Relaxed surfaces of AlGaNi2 (P4/mmm)

Miller indices refer to the conventional cell with roughly a = 2.9 Å, c = 5.7 Å. A slab's termination, or an adsorbate's site, needn't be the most stable one. Unless it was free, the lattice is the bulk crystal's, which may come from another functional.

A (110) slab (5 Al, 5 Ga and 10 Ni atoms), relaxed in RPBE:
20
Lattice="4.1545 0 0 0 5.8286 0 0 0 22.2891" pbc="T T F"
Ga 2.077 2.914 6.74
Al 2.077 0 6.977
Ni 0 1.462 7.074
Ni 0 4.366 7.074
Al 0 0 9.05
Ga 0 2.914 9.045
Ni 2.077 1.453 9.107
Ni 2.077 4.376 9.107
Al 2.077 0 11.145
Ni 0 1.437 11.145
Ga 2.077 2.914 11.145
Ni 0 4.392 11.145
Al 0 0 13.239
Ni 2.077 1.453 13.182
Ga 0 2.914 13.244
Ni 2.077 4.376 13.182
Ni 0 1.462 15.215
Ni 0 4.366 15.215
Al 2.077 0 15.312
Ga 2.077 2.914 15.549

A (110) slab with H added as an adsorbate (10 Al, 10 Ga, 1 H and 20 Ni atoms), relaxed in RPBE with the first 24 atoms held:
41
Lattice="4.1545 5.8286 0 -4.1545 5.8286 0 0 0 22.2891" pbc="T T F"
Ga -2.077 2.914 5.49
Ga 2.077 2.914 5.49
Al -2.077 5.829 5.727
Al 2.077 5.829 5.727
Ni 0 1.462 5.824
Ni 0 4.366 5.824
Ni 0 7.291 5.824
Ni 0 10.195 5.824
Al 0 0 7.8
Ga 0 2.914 7.795
Al 0 5.829 7.8
Ga 0 8.743 7.795
Ni -2.077 4.376 7.857
Ni 2.077 4.376 7.857
Ni -2.077 7.281 7.857
Ni 2.077 7.281 7.857
Ni 0 1.437 9.895
Ga -2.077 2.914 9.895
Ga 2.077 2.914 9.895
Ni 0 4.392 9.895
Al -2.077 5.829 9.895
Al 2.077 5.829 9.895
Ni 0 7.265 9.895
Ni 0 10.221 9.895
Ni -2.069 4.381 11.947
Ni -2.069 7.276 11.947
Ga 0.007 2.888 12.012
Ni 2.083 4.377 11.951
Al -4.15 5.829 11.952
Al 0.007 5.829 11.994
Ni 2.083 7.281 11.951
Ga 0.007 8.769 12.012
Ni -0.004 1.359 14.012
Ni -0.001 4.31 13.973
Al -1.991 5.829 14.039
Al 1.997 5.829 14.042
Ni -0.001 7.347 13.973
Ni -0.004 10.298 14.012
Ga 2.081 2.921 14.318
Ga 2.081 8.736 14.318
H -3.816 5.829 14.96

A (110) slab with CH3 added as an adsorbate (10 Al, 1 C, 10 Ga, 3 H and 20 Ni atoms), relaxed in RPBE with the first 24 atoms held:
44
Lattice="4.1545 5.8286 0 -4.1545 5.8286 0 0 0 22.2891" pbc="T T F"
Ga -2.077 2.914 5.49
Ga 2.077 2.914 5.49
Al -2.077 5.829 5.727
Al 2.077 5.829 5.727
Ni 0 1.462 5.824
Ni 0 4.366 5.824
Ni 0 7.291 5.824
Ni 0 10.195 5.824
Al 0 0 7.8
Ga 0 2.914 7.795
Al 0 5.829 7.8
Ga 0 8.743 7.795
Ni -2.077 4.376 7.857
Ni 2.077 4.376 7.857
Ni -2.077 7.281 7.857
Ni 2.077 7.281 7.857
Ni 0 1.437 9.895
Ga -2.077 2.914 9.895
Ga 2.077 2.914 9.895
Ni 0 4.392 9.895
Al -2.077 5.829 9.895
Al 2.077 5.829 9.895
Ni 0 7.265 9.895
Ni 0 10.221 9.895
Ga 0.001 2.915 11.934
Ni 2.08 4.368 11.894
Ni 2.08 7.289 11.894
Ga 0.001 8.742 11.934
Al 0.006 5.829 11.992
Al 4.15 5.829 11.996
Ni -2.078 4.426 12.06
Ni -2.078 7.231 12.06
Ni -0.024 1.52 13.906
Ni 0.019 4.316 13.903
Ni 0.019 7.341 13.903
Ni -0.024 10.137 13.906
Al 2.077 5.829 14.011
Ga 2.073 2.952 14.259
Ga 2.073 8.705 14.259
Al -2.08 5.829 14.407
C -2.076 5.829 16.451
H -1.555 4.937 16.828
H -3.105 5.829 16.836
H -1.555 6.72 16.828

A (110) slab with CH3 added as an adsorbate (10 Al, 1 C, 10 Ga, 3 H and 20 Ni atoms), relaxed in RPBE with the first 24 atoms held:
44
Lattice="4.1545 5.8286 0 -4.1545 5.8286 0 0 0 22.2891" pbc="T T F"
Ga -2.077 2.914 5.49
Ga 2.077 2.914 5.49
Al -2.077 5.829 5.727
Al 2.077 5.829 5.727
Ni 0 1.462 5.824
Ni 0 4.366 5.824
Ni 0 7.291 5.824
Ni 0 10.195 5.824
Al 0 0 7.8
Ga 0 2.914 7.795
Al 0 5.829 7.8
Ga 0 8.743 7.795
Ni -2.077 4.376 7.857
Ni 2.077 4.376 7.857
Ni -2.077 7.281 7.857
Ni 2.077 7.281 7.857
Ni 0 1.437 9.895
Ga -2.077 2.914 9.895
Ga 2.077 2.914 9.895
Ni 0 4.392 9.895
Al -2.077 5.829 9.895
Al 2.077 5.829 9.895
Ni 0 7.265 9.895
Ni 0 10.221 9.895
Ni -2.105 4.375 11.943
Ni -2.105 7.282 11.943
Ga -0.03 2.874 12.016
Ni 2.044 4.385 11.96
Al -0.024 5.829 11.978
Al 4.128 5.829 11.966
Ni 2.044 7.273 11.96
Ga -0.03 8.783 12.016
Ni -0.016 1.348 14.038
Ni -0.011 4.324 13.951
Al -1.995 5.829 14.004
Ni -0.011 7.333 13.951
Ni -0.016 10.309 14.038
Al 1.982 5.829 14.063
Ga 2.044 2.885 14.245
Ga 2.044 8.772 14.245
C 3.454 5.829 15.77
H -0.17 0.89 16.155
H -0.17 10.767 16.155
H 2.469 5.829 16.277

A (110) slab with CH3 added as an adsorbate (10 Al, 1 C, 10 Ga, 3 H and 20 Ni atoms), relaxed in RPBE with the first 24 atoms held:
44
Lattice="4.1545 5.8286 0 -4.1545 5.8286 0 0 0 22.2891" pbc="T T F"
Ga -2.077 2.914 5.49
Ga 2.077 2.914 5.49
Al -2.077 5.829 5.727
Al 2.077 5.829 5.727
Ni 0 1.462 5.824
Ni 0 4.366 5.824
Ni 0 7.291 5.824
Ni 0 10.195 5.824
Al 0 0 7.8
Ga 0 2.914 7.795
Al 0 5.829 7.8
Ga 0 8.743 7.795
Ni -2.077 4.376 7.857
Ni 2.077 4.376 7.857
Ni -2.077 7.281 7.857
Ni 2.077 7.281 7.857
Ni 0 1.437 9.895
Ga -2.077 2.914 9.895
Ga 2.077 2.914 9.895
Ni 0 4.392 9.895
Al -2.077 5.829 9.895
Al 2.077 5.829 9.895
Ni 0 7.265 9.895
Ni 0 10.221 9.895
Ga 0.041 2.922 11.932
Ni 2.14 4.368 11.948
Ni 2.099 7.276 11.899
Ni -2.04 4.393 11.991
Al -4.115 5.821 11.989
Al 0.036 5.826 11.978
Ni -2.041 7.259 11.994
Ga 0.036 8.776 12.042
Ni 0.025 1.525 13.887
Ni 0.059 4.321 13.923
Al 2.067 5.839 14.009
Ni 0.024 7.27 13.958
Ni 0.071 10.3 14.099
Ga -2.03 2.853 14.181
Al -1.988 5.81 14.174
Ga -2.011 8.76 14.27
C -3.121 5.402 15.965
H 0.238 10.488 16.183
H -3.452 6.361 16.38
H -2.236 5.05 16.52

A (102) slab (5 Al, 5 Ga and 10 Ni atoms), relaxed in RPBE:
20
Lattice="2.9377 0 0 0 8.2761 0 0 0 22.2778" pbc="T T F"
Ga 0 2.057 6.808
Al 0 6.178 6.956
Ni 1.469 4.108 7.083
Ni 1.469 8.267 7.1
Al 0 4.098 9.045
Ni 1.469 2.055 9.126
Ni 1.469 6.167 9.096
Ga 0 8.262 9.063
Al 0 2.019 11.139
Ni 1.469 4.074 11.117
Ga 0 6.157 11.139
Ni 1.469 8.241 11.161
Ni 1.469 1.984 13.151
Ga 0 4.053 13.215
Ni 1.469 6.148 13.182
Al 0 8.217 13.232
Ni 1.469 4.048 15.178
Ni 1.469 8.207 15.195
Al 0 6.137 15.322
Ga 0 1.982 15.47

A (102) slab with H added as an adsorbate (15 Al, 15 Ga, 1 H and 30 Ni atoms), relaxed in RPBE with the first 36 atoms held:
61
Lattice="2.9377 8.2761 0 -8.8131 0 0 0 0 22.2778" pbc="T T F"
Ga -5.875 2.057 5.558
Ga -2.938 2.057 5.558
Ga 0 2.057 5.558
Al -5.875 6.178 5.706
Al -2.938 6.178 5.706
Al 0 6.178 5.706
Ni -7.344 4.108 5.833
Ni -4.407 4.108 5.833
Ni -1.469 4.108 5.833
Ni -4.407 8.267 5.85
Ni -1.469 8.267 5.85
Ni 1.469 8.267 5.85
Al -5.875 4.098 7.795
Al -2.938 4.098 7.795
Al 0 4.098 7.795
Ni -4.407 6.167 7.846
Ni -1.469 6.167 7.846
Ni 1.469 6.167 7.846
Ga -5.875 8.262 7.813
Ga -2.938 8.262 7.813
Ga 0 8.262 7.813
Ni -7.344 2.055 7.876
Ni -4.407 2.055 7.876
Ni -1.469 2.055 7.876
Al -5.875 2.019 9.889
Al -2.938 2.019 9.889
Al 0 2.019 9.889
Ni -7.344 4.074 9.867
Ni -4.407 4.074 9.867
Ni -1.469 4.074 9.867
Ga -5.875 6.157 9.889
Ga -2.938 6.157 9.889
Ga 0 6.157 9.889
Ni -4.407 8.241 9.911
Ni -1.469 8.241 9.911
Ni 1.469 8.241 9.911
Ni -7.349 1.999 11.919
Ni -4.412 1.991 11.911
Ni -1.456 1.993 11.925
Ga 0 4.058 11.922
Ni -4.401 6.138 11.929
Ni -1.46 6.142 11.936
Ni 1.451 6.145 11.944
Ga -2.925 4.049 11.993
Ga -5.886 4.056 11.991
Al -5.87 8.204 11.973
Al -2.939 8.22 11.971
Al -0.005 8.238 11.971
Ni -4.409 4.047 13.942
Ni -4.38 8.178 13.938
Ni -1.485 8.222 13.939
Ni 1.459 8.191 13.936
Ni -1.374 4.036 13.976
Ni 1.375 4.036 13.975
Al -0.014 6.211 14.048
Al -5.873 6.13 14.063
Al -2.931 6.126 14.068
Ga 0.01 1.884 14.16
Ga -5.883 1.988 14.231
Ga -2.934 1.986 14.225
H 0.001 4.47 14.908

A (102) slab with H added as an adsorbate (15 Al, 15 Ga, 1 H and 30 Ni atoms), relaxed in RPBE with the first 36 atoms held:
61
Lattice="2.9377 8.2761 0 -8.8131 0 0 0 0 22.2778" pbc="T T F"
Ga -5.875 2.057 5.558
Ga -2.938 2.057 5.558
Ga 0 2.057 5.558
Al -5.875 6.178 5.706
Al -2.938 6.178 5.706
Al 0 6.178 5.706
Ni -7.344 4.108 5.833
Ni -4.407 4.108 5.833
Ni -1.469 4.108 5.833
Ni -4.407 8.267 5.85
Ni -1.469 8.267 5.85
Ni 1.469 8.267 5.85
Al -5.875 4.098 7.795
Al -2.938 4.098 7.795
Al 0 4.098 7.795
Ni -4.407 6.167 7.846
Ni -1.469 6.167 7.846
Ni 1.469 6.167 7.846
Ga -5.875 8.262 7.813
Ga -2.938 8.262 7.813
Ga 0 8.262 7.813
Ni -7.344 2.055 7.876
Ni -4.407 2.055 7.876
Ni -1.469 2.055 7.876
Al -5.875 2.019 9.889
Al -2.938 2.019 9.889
Al 0 2.019 9.889
Ni -7.344 4.074 9.867
Ni -4.407 4.074 9.867
Ni -1.469 4.074 9.867
Ga -5.875 6.157 9.889
Ga -2.938 6.157 9.889
Ga 0 6.157 9.889
Ni -4.407 8.241 9.911
Ni -1.469 8.241 9.911
Ni 1.469 8.241 9.911
Ni -7.352 1.971 11.927
Ni -4.399 1.975 11.918
Ni -1.465 1.965 11.92
Ga -5.871 4.027 11.948
Ga -2.935 4.049 11.95
Ni 1.484 6.148 11.945
Ni -4.418 6.152 11.938
Ni -1.477 6.157 11.934
Al -5.876 8.211 11.943
Ga -0.006 4.065 11.951
Al -2.948 8.217 12.006
Al 0.008 8.211 12.003
Ni -4.392 4.025 13.919
Ni -7.334 4.058 13.914
Ni -1.495 4.074 13.92
Al -5.862 6.054 14.046
Ni -4.503 8.211 13.992
Ni -1.465 8.203 13.96
Ni 1.562 8.207 13.989
Al -2.946 6.145 14.071
Al 0 6.141 14.065
Ga -5.882 1.968 14.225
Ga -2.927 1.968 14.227
Ga -0.011 2.075 14.16
H -5.877 7.768 14.935

A (102) slab with H added as an adsorbate (15 Al, 15 Ga, 1 H and 30 Ni atoms), relaxed in RPBE with the first 36 atoms held:
61
Lattice="2.9377 8.2761 0 -8.8131 0 0 0 0 22.2778" pbc="T T F"
Ga -5.875 2.057 5.558
Ga -2.938 2.057 5.558
Ga 0 2.057 5.558
Al -5.875 6.178 5.706
Al -2.938 6.178 5.706
Al 0 6.178 5.706
Ni -7.344 4.108 5.833
Ni -4.407 4.108 5.833
Ni -1.469 4.108 5.833
Ni -4.407 8.267 5.85
Ni -1.469 8.267 5.85
Ni 1.469 8.267 5.85
Al -5.875 4.098 7.795
Al -2.938 4.098 7.795
Al 0 4.098 7.795
Ni -4.407 6.167 7.846
Ni -1.469 6.167 7.846
Ni 1.469 6.167 7.846
Ga -5.875 8.262 7.813
Ga -2.938 8.262 7.813
Ga 0 8.262 7.813
Ni -7.344 2.055 7.876
Ni -4.407 2.055 7.876
Ni -1.469 2.055 7.876
Al -5.875 2.019 9.889
Al -2.938 2.019 9.889
Al 0 2.019 9.889
Ni -7.344 4.074 9.867
Ni -4.407 4.074 9.867
Ni -1.469 4.074 9.867
Ga -5.875 6.157 9.889
Ga -2.938 6.157 9.889
Ga 0 6.157 9.889
Ni -4.407 8.241 9.911
Ni -1.469 8.241 9.911
Ni 1.469 8.241 9.911
Ni -7.338 2.01 11.946
Ni -4.408 1.973 11.905
Ni -1.47 1.972 11.907
Ga -2.939 4.037 11.94
Ni -4.403 6.133 11.931
Ni -1.478 6.132 11.935
Ni 1.469 6.155 11.922
Ga -5.879 4.053 11.974
Ga 0.006 4.053 11.972
Al -5.864 8.218 11.975
Al -2.942 8.212 11.986
Al -0.009 8.211 11.972
Ni -4.369 4.017 13.909
Ni -1.508 4.019 13.907
Ni 1.463 8.186 13.914
Ni -7.345 4.033 13.998
Ni -4.409 8.175 13.956
Ni -1.462 8.167 13.95
Al -5.88 6.12 14.057
Al -2.94 6.114 14.088
Al 0.003 6.116 14.058
Ga -5.86 1.941 14.209
Ga -2.942 1.945 14.229
Ga -0.013 1.947 14.197
H 1.471 5.078 15.165

A (102) slab with CH3 added as an adsorbate (15 Al, 1 C, 15 Ga, 3 H and 30 Ni atoms), relaxed in RPBE with the first 36 atoms held:
64
Lattice="2.9377 8.2761 0 -8.8131 0 0 0 0 22.2778" pbc="T T F"
Ga -5.875 2.057 5.558
Ga -2.938 2.057 5.558
Ga 0 2.057 5.558
Al -5.875 6.178 5.706
Al -2.938 6.178 5.706
Al 0 6.178 5.706
Ni -7.344 4.108 5.833
Ni -4.407 4.108 5.833
Ni -1.469 4.108 5.833
Ni -4.407 8.267 5.85
Ni -1.469 8.267 5.85
Ni 1.469 8.267 5.85
Al -5.875 4.098 7.795
Al -2.938 4.098 7.795
Al 0 4.098 7.795
Ni -4.407 6.167 7.846
Ni -1.469 6.167 7.846
Ni 1.469 6.167 7.846
Ga -5.875 8.262 7.813
Ga -2.938 8.262 7.813
Ga 0 8.262 7.813
Ni -7.344 2.055 7.876
Ni -4.407 2.055 7.876
Ni -1.469 2.055 7.876
Al -5.875 2.019 9.889
Al -2.938 2.019 9.889
Al 0 2.019 9.889
Ni -7.344 4.074 9.867
Ni -4.407 4.074 9.867
Ni -1.469 4.074 9.867
Ga -5.875 6.157 9.889
Ga -2.938 6.157 9.889
Ga 0 6.157 9.889
Ni -4.407 8.241 9.911
Ni -1.469 8.241 9.911
Ni 1.469 8.241 9.911
Ni -7.334 1.988 11.889
Ni -4.416 2.004 11.888
Ni -1.467 1.998 11.874
Ga -5.87 4.075 11.93
Ga -2.945 4.072 11.93
Ni -4.408 6.162 11.89
Ga 0.002 4.059 11.978
Ni -1.408 6.167 12.04
Ni 1.406 6.163 12.041
Al -5.871 8.224 11.954
Al -2.942 8.22 11.954
Al -0.002 8.238 12.007
Ni -7.285 4.047 13.884
Ni -4.41 4.049 13.901
Ni -1.526 4.033 13.879
Ni -4.405 8.231 13.921
Ni -1.543 8.244 13.909
Ni 1.538 8.253 13.905
Al -2.978 6.143 14.035
Al -5.835 6.153 14.035
Ga -5.882 2.001 14.235
Ga -2.945 1.978 14.178
Ga 0.012 2.018 14.194
Al -0.002 6.155 14.38
C -0.001 6.194 16.423
H -0.055 5.171 16.819
H 0.916 6.671 16.796
H -0.863 6.765 16.795

A (102) slab with CH3 added as an adsorbate (15 Al, 1 C, 15 Ga, 3 H and 30 Ni atoms), relaxed in RPBE with the first 36 atoms held:
64
Lattice="2.9377 8.2761 0 -8.8131 0 0 0 0 22.2778" pbc="T T F"
Ga -5.875 2.057 5.558
Ga -2.938 2.057 5.558
Ga 0 2.057 5.558
Al -5.875 6.178 5.706
Al -2.938 6.178 5.706
Al 0 6.178 5.706
Ni -7.344 4.108 5.833
Ni -4.407 4.108 5.833
Ni -1.469 4.108 5.833
Ni -4.407 8.267 5.85
Ni -1.469 8.267 5.85
Ni 1.469 8.267 5.85
Al -5.875 4.098 7.795
Al -2.938 4.098 7.795
Al 0 4.098 7.795
Ni -4.407 6.167 7.846
Ni -1.469 6.167 7.846
Ni 1.469 6.167 7.846
Ga -5.875 8.262 7.813
Ga -2.938 8.262 7.813
Ga 0 8.262 7.813
Ni -7.344 2.055 7.876
Ni -4.407 2.055 7.876
Ni -1.469 2.055 7.876
Al -5.875 2.019 9.889
Al -2.938 2.019 9.889
Al 0 2.019 9.889
Ni -7.344 4.074 9.867
Ni -4.407 4.074 9.867
Ni -1.469 4.074 9.867
Ga -5.875 6.157 9.889
Ga -2.938 6.157 9.889
Ga 0 6.157 9.889
Ni -4.407 8.241 9.911
Ni -1.469 8.241 9.911
Ni 1.469 8.241 9.911
Ni -1.482 1.941 11.935
Ni -7.338 1.966 11.884
Ni -4.392 1.965 11.903
Ga -5.864 4.026 11.946
Ga -2.941 4.04 11.947
Ga -0.018 4.033 11.935
Ni -1.491 6.133 11.884
Al -2.917 8.205 11.942
Ni 1.505 6.121 11.991
Ni -4.446 6.151 12
Al -5.888 8.197 12.006
Al 0.017 8.186 12.011
Ni -7.34 4.028 13.868
Ni -4.41 4.044 13.917
Ni -1.501 3.999 13.913
Ni -4.294 8.237 13.878
Ni -1.495 8.18 13.938
Al -0.071 6.079 13.982
Ga 0.025 1.994 14.113
Al -2.923 6.106 14.06
Ni 1.478 8.164 14.055
Ga -5.853 1.996 14.241
Ga -2.966 1.953 14.22
Al -5.885 6.105 14.201
C 2.387 7.112 15.982
H 1.708 7.986 16.106
H -5.482 7.401 16.463
H 1.92 6.295 16.552

A (102) slab with CH3 added as an adsorbate (15 Al, 1 C, 15 Ga, 3 H and 30 Ni atoms), relaxed in RPBE with the first 36 atoms held:
64
Lattice="2.9377 8.2761 0 -8.8131 0 0 0 0 22.2778" pbc="T T F"
Ga -5.875 2.057 5.558
Ga -2.938 2.057 5.558
Ga 0 2.057 5.558
Al -5.875 6.178 5.706
Al -2.938 6.178 5.706
Al 0 6.178 5.706
Ni -7.344 4.108 5.833
Ni -4.407 4.108 5.833
Ni -1.469 4.108 5.833
Ni -4.407 8.267 5.85
Ni -1.469 8.267 5.85
Ni 1.469 8.267 5.85
Al -5.875 4.098 7.795
Al -2.938 4.098 7.795
Al 0 4.098 7.795
Ni -4.407 6.167 7.846
Ni -1.469 6.167 7.846
Ni 1.469 6.167 7.846
Ga -5.875 8.262 7.813
Ga -2.938 8.262 7.813
Ga 0 8.262 7.813
Ni -7.344 2.055 7.876
Ni -4.407 2.055 7.876
Ni -1.469 2.055 7.876
Al -5.875 2.019 9.889
Al -2.938 2.019 9.889
Al 0 2.019 9.889
Ni -7.344 4.074 9.867
Ni -4.407 4.074 9.867
Ni -1.469 4.074 9.867
Ga -5.875 6.157 9.889
Ga -2.938 6.157 9.889
Ga 0 6.157 9.889
Ni -4.407 8.241 9.911
Ni -1.469 8.241 9.911
Ni 1.469 8.241 9.911
Ni -7.332 2.039 11.933
Ni -4.419 2.013 11.899
Ni -1.471 2.02 11.884
Ga -2.968 4.077 11.912
Ni -4.389 6.18 11.887
Ga -5.904 4.095 12.009
Ga 0.019 4.092 11.997
Ni -1.436 6.16 11.995
Ni 1.439 6.195 11.986
Al -2.934 8.245 11.968
Al -5.86 8.253 11.957
Al -0.009 8.255 11.972
Ni -1.591 4.027 13.85
Ni -4.377 4.095 13.92
Ni -1.469 8.227 13.938
Ni 1.47 8.244 13.893
Ni -4.372 8.271 13.931
Al -5.803 6.211 13.988
Ga -0.023 1.984 14.117
Ni 1.454 4.111 14.07
Al -2.949 6.182 14.064
Ga -5.845 2.028 14.225
Ga -2.961 1.984 14.235
Al 0.013 6.19 14.186
C 0.563 5.152 15.953
H 1.239 4.277 16.095
H -0.389 4.871 16.422
H 1.028 5.973 16.519
